Relaxed structures from a DFT study of NO adsorbed on Ru(0001)

They can include metastable forms and reference structures, such as a clean host or a free molecule. Learned potentials proposed many of the starting structures, and made any amorphous part.

A slab (NORu64), relaxed in rev-vdW-DF2 with the first 32 atoms held:
66
Lattice="10.8425 0 0 -5.4212 9.3898 0 0 0 22.5" pbc="T T F"
Ru 0 1.565 6
Ru 2.711 1.565 6
Ru 5.421 1.565 6
Ru 8.132 1.565 6
Ru -1.355 3.912 6
Ru 1.355 3.912 6
Ru 4.066 3.912 6
Ru 6.777 3.912 6
Ru -2.711 6.26 6
Ru 0 6.26 6
Ru 2.711 6.26 6
Ru 5.421 6.26 6
Ru -4.066 8.607 6
Ru -1.355 8.607 6
Ru 1.355 8.607 6
Ru 4.066 8.607 6
Ru 1.355 0.783 8.138
Ru 4.066 0.783 8.138
Ru 6.777 0.783 8.138
Ru 9.487 0.783 8.138
Ru 0 3.13 8.138
Ru 2.711 3.13 8.138
Ru 5.421 3.13 8.138
Ru 8.132 3.13 8.138
Ru -1.355 5.477 8.138
Ru 1.355 5.477 8.138
Ru 4.066 5.477 8.138
Ru 6.777 5.477 8.138
Ru -2.711 7.825 8.138
Ru 0 7.825 8.138
Ru 2.711 7.825 8.138
Ru 5.421 7.825 8.138
Ru 0.007 1.561 10.265
Ru 2.716 1.562 10.266
Ru 5.429 1.57 10.276
Ru 8.133 1.567 10.278
Ru -1.357 3.91 10.278
Ru 1.364 3.91 10.266
Ru 4.081 3.906 10.276
Ru 6.783 3.909 10.254
Ru -2.711 6.251 10.276
Ru 0.014 6.26 10.267
Ru 2.708 6.261 10.268
Ru 5.434 6.25 10.276
Ru -4.061 8.604 10.266
Ru -1.348 8.603 10.266
Ru 1.362 8.595 10.267
Ru 4.072 8.601 10.266
Ru 6.777 0.731 12.328
Ru 1.356 0.782 12.328
Ru 4.073 0.789 12.329
Ru 9.483 0.791 12.329
Ru -0.01 3.129 12.328
Ru 2.723 3.13 12.329
Ru -1.31 5.503 12.328
Ru 1.356 5.464 12.33
Ru 4.028 5.5 12.327
Ru -2.713 7.815 12.329
Ru -0.003 7.827 12.328
Ru 2.722 7.831 12.33
Ru 5.428 7.814 12.329
Ru 5.37 3.099 12.416
Ru 8.184 3.1 12.409
Ru 6.778 5.537 12.416
N 6.782 3.909 13.646
O 6.77 3.915 14.873

A slab (NORu64), relaxed in rev-vdW-DF2 with the first 32 atoms held:
66
Lattice="10.8425 0 0 -5.4212 9.3898 0 0 0 22.5" pbc="T T F"
Ru 0 1.565 6
Ru 2.711 1.565 6
Ru 5.421 1.565 6
Ru 8.132 1.565 6
Ru -1.355 3.912 6
Ru 1.355 3.912 6
Ru 4.066 3.912 6
Ru 6.777 3.912 6
Ru -2.711 6.26 6
Ru 0 6.26 6
Ru 2.711 6.26 6
Ru 5.421 6.26 6
Ru -4.066 8.607 6
Ru -1.355 8.607 6
Ru 1.355 8.607 6
Ru 4.066 8.607 6
Ru 1.355 0.783 8.138
Ru 4.066 0.783 8.138
Ru 6.777 0.783 8.138
Ru 9.487 0.783 8.138
Ru 0 3.13 8.138
Ru 2.711 3.13 8.138
Ru 5.421 3.13 8.138
Ru 8.132 3.13 8.138
Ru -1.355 5.477 8.138
Ru 1.355 5.477 8.138
Ru 4.066 5.477 8.138
Ru 6.777 5.477 8.138
Ru -2.711 7.825 8.138
Ru 0 7.825 8.138
Ru 2.711 7.825 8.138
Ru 5.421 7.825 8.138
Ru 1.369 8.607 10.238
Ru 0.018 1.567 10.268
Ru 2.712 1.564 10.27
Ru 5.44 1.56 10.274
Ru 8.13 1.557 10.274
Ru -1.35 3.911 10.27
Ru 1.362 3.906 10.268
Ru 4.072 3.906 10.266
Ru 6.782 3.91 10.265
Ru -2.707 6.257 10.267
Ru 0.002 6.26 10.284
Ru 2.716 6.266 10.275
Ru 5.428 6.255 10.266
Ru -4.056 8.603 10.271
Ru -1.348 8.6 10.285
Ru 4.063 8.604 10.275
Ru 1.363 0.774 12.329
Ru 4.024 0.804 12.325
Ru 9.536 0.811 12.324
Ru 0.001 3.136 12.328
Ru 2.722 3.136 12.329
Ru 5.432 3.115 12.331
Ru 8.126 3.119 12.333
Ru 1.355 5.421 12.328
Ru -1.364 5.457 12.331
Ru 4.061 5.49 12.329
Ru 6.776 5.475 12.33
Ru -2.73 7.823 12.332
Ru 5.409 7.824 12.331
Ru 6.77 0.872 12.417
Ru -0.057 7.79 12.384
Ru 2.782 7.771 12.412
N 1.395 8.626 13.567
O 0.624 8.188 14.491

A slab (NORu64), relaxed in rev-vdW-DF2 with the first 32 atoms held:
66
Lattice="10.8425 0 0 -5.4212 9.3898 0 0 0 22.5" pbc="T T F"
Ru 0 1.565 6
Ru 2.711 1.565 6
Ru 5.421 1.565 6
Ru 8.132 1.565 6
Ru -1.355 3.912 6
Ru 1.355 3.912 6
Ru 4.066 3.912 6
Ru 6.777 3.912 6
Ru -2.711 6.26 6
Ru 0 6.26 6
Ru 2.711 6.26 6
Ru 5.421 6.26 6
Ru -4.066 8.607 6
Ru -1.355 8.607 6
Ru 1.355 8.607 6
Ru 4.066 8.607 6
Ru 1.355 0.783 8.138
Ru 4.066 0.783 8.138
Ru 6.777 0.783 8.138
Ru 9.487 0.783 8.138
Ru 0 3.13 8.138
Ru 2.711 3.13 8.138
Ru 5.421 3.13 8.138
Ru 8.132 3.13 8.138
Ru -1.355 5.477 8.138
Ru 1.355 5.477 8.138
Ru 4.066 5.477 8.138
Ru 6.777 5.477 8.138
Ru -2.711 7.825 8.138
Ru 0 7.825 8.138
Ru 2.711 7.825 8.138
Ru 5.421 7.825 8.138
Ru 0.007 1.561 10.269
Ru 2.719 1.562 10.277
Ru 5.429 1.553 10.261
Ru 8.138 1.56 10.276
Ru -1.348 3.91 10.276
Ru 1.363 3.909 10.276
Ru 4.076 3.91 10.267
Ru 6.78 3.911 10.265
Ru -2.696 6.259 10.261
Ru 0.006 6.265 10.26
Ru 2.712 6.259 10.262
Ru 5.428 6.252 10.267
Ru -4.059 8.601 10.277
Ru -1.341 8.599 10.261
Ru 1.354 8.6 10.259
Ru 4.073 8.602 10.276
Ru 1.359 0.78 12.331
Ru 4.054 0.8 12.327
Ru 6.798 0.803 12.329
Ru 9.491 0.781 12.333
Ru 0.003 3.127 12.333
Ru 2.719 3.133 12.326
Ru 5.424 3.127 12.33
Ru 8.129 3.131 12.323
Ru -1.362 5.448 12.329
Ru 1.368 5.453 12.326
Ru 4.068 5.476 12.33
Ru 6.781 5.477 12.33
Ru -2.732 7.826 12.327
Ru 2.738 7.826 12.325
Ru 5.422 7.816 12.326
Ru 0.002 7.824 12.605
N 0.004 7.819 14.367
O 0.005 7.814 15.535

A slab (NORu64), relaxed in rev-vdW-DF2 with the first 32 atoms held:
66
Lattice="10.8425 0 0 -5.4212 9.3898 0 0 0 22.5" pbc="T T F"
Ru 0 1.565 6
Ru 2.711 1.565 6
Ru 5.421 1.565 6
Ru 8.132 1.565 6
Ru -1.355 3.912 6
Ru 1.355 3.912 6
Ru 4.066 3.912 6
Ru 6.777 3.912 6
Ru -2.711 6.26 6
Ru 0 6.26 6
Ru 2.711 6.26 6
Ru 5.421 6.26 6
Ru -4.066 8.607 6
Ru -1.355 8.607 6
Ru 1.355 8.607 6
Ru 4.066 8.607 6
Ru 1.355 0.783 8.138
Ru 4.066 0.783 8.138
Ru 6.777 0.783 8.138
Ru 9.487 0.783 8.138
Ru 0 3.13 8.138
Ru 2.711 3.13 8.138
Ru 5.421 3.13 8.138
Ru 8.132 3.13 8.138
Ru -1.355 5.477 8.138
Ru 1.355 5.477 8.138
Ru 4.066 5.477 8.138
Ru 6.777 5.477 8.138
Ru -2.711 7.825 8.138
Ru 0 7.825 8.138
Ru 2.711 7.825 8.138
Ru 5.421 7.825 8.138
Ru 0.008 1.569 10.276
Ru 2.712 1.567 10.278
Ru 5.428 1.561 10.266
Ru 8.138 1.562 10.266
Ru -1.34 3.906 10.276
Ru 1.361 3.909 10.254
Ru 4.065 3.91 10.278
Ru 6.785 3.91 10.266
Ru -2.713 6.261 10.268
Ru 0.013 6.25 10.276
Ru 2.711 6.251 10.276
Ru 5.435 6.26 10.267
Ru -4.059 8.595 10.267
Ru -1.349 8.601 10.266
Ru 1.361 8.604 10.266
Ru 4.074 8.603 10.266
Ru 1.355 0.73 12.328
Ru 4.062 0.791 12.329
Ru 6.777 0.782 12.328
Ru 9.494 0.789 12.329
Ru 5.412 3.129 12.329
Ru 8.144 3.129 12.329
Ru -1.394 5.499 12.327
Ru 4.111 5.503 12.328
Ru 6.778 5.464 12.33
Ru -2.699 7.83 12.33
Ru 0.007 7.814 12.329
Ru 2.708 7.815 12.329
Ru 5.418 7.826 12.328
Ru -0.051 3.099 12.416
Ru 2.762 3.1 12.409
Ru 1.357 5.537 12.415
N 1.361 3.909 13.646
O 1.347 3.915 14.873

A slab (NORu64), relaxed in rev-vdW-DF2 with the first 32 atoms held:
66
Lattice="10.8425 0 0 -5.4212 9.3898 0 0 0 22.5" pbc="T T F"
Ru 0 1.565 6
Ru 2.711 1.565 6
Ru 5.421 1.565 6
Ru 8.132 1.565 6
Ru -1.355 3.912 6
Ru 1.355 3.912 6
Ru 4.066 3.912 6
Ru 6.777 3.912 6
Ru -2.711 6.26 6
Ru 0 6.26 6
Ru 2.711 6.26 6
Ru 5.421 6.26 6
Ru -4.066 8.607 6
Ru -1.355 8.607 6
Ru 1.355 8.607 6
Ru 4.066 8.607 6
Ru 1.355 0.783 8.138
Ru 4.066 0.783 8.138
Ru 6.777 0.783 8.138
Ru 9.487 0.783 8.138
Ru 0 3.13 8.138
Ru 2.711 3.13 8.138
Ru 5.421 3.13 8.138
Ru 8.132 3.13 8.138
Ru -1.355 5.477 8.138
Ru 1.355 5.477 8.138
Ru 4.066 5.477 8.138
Ru 6.777 5.477 8.138
Ru -2.711 7.825 8.138
Ru 0 7.825 8.138
Ru 2.711 7.825 8.138
Ru 5.421 7.825 8.138
Ru 6.78 3.902 10.243
Ru -1.345 8.61 10.244
Ru 4.066 8.607 10.242
Ru 0.003 1.558 10.266
Ru 2.72 1.558 10.266
Ru 5.426 1.562 10.27
Ru 8.14 1.56 10.274
Ru -1.354 3.907 10.266
Ru 1.361 3.909 10.264
Ru 4.077 3.908 10.266
Ru -2.708 6.258 10.274
Ru 0.006 6.261 10.266
Ru 2.718 6.261 10.266
Ru 5.431 6.257 10.277
Ru -4.059 8.601 10.277
Ru 1.364 8.602 10.274
Ru 1.361 0.821 12.332
Ru 4.062 0.778 12.328
Ru 6.779 0.782 12.332
Ru 9.497 0.78 12.327
Ru 0 3.129 12.326
Ru 2.711 3.13 12.324
Ru 5.423 3.135 12.328
Ru 8.134 3.137 12.325
Ru -1.32 5.457 12.329
Ru 1.356 5.478 12.326
Ru 4.035 5.453 12.332
Ru -0.004 7.819 12.325
Ru 2.717 7.818 12.327
Ru 6.781 5.475 12.416
Ru -2.706 7.823 12.416
Ru 5.419 7.827 12.409
N -4.067 7.042 13.761
O -4.064 7.041 14.978
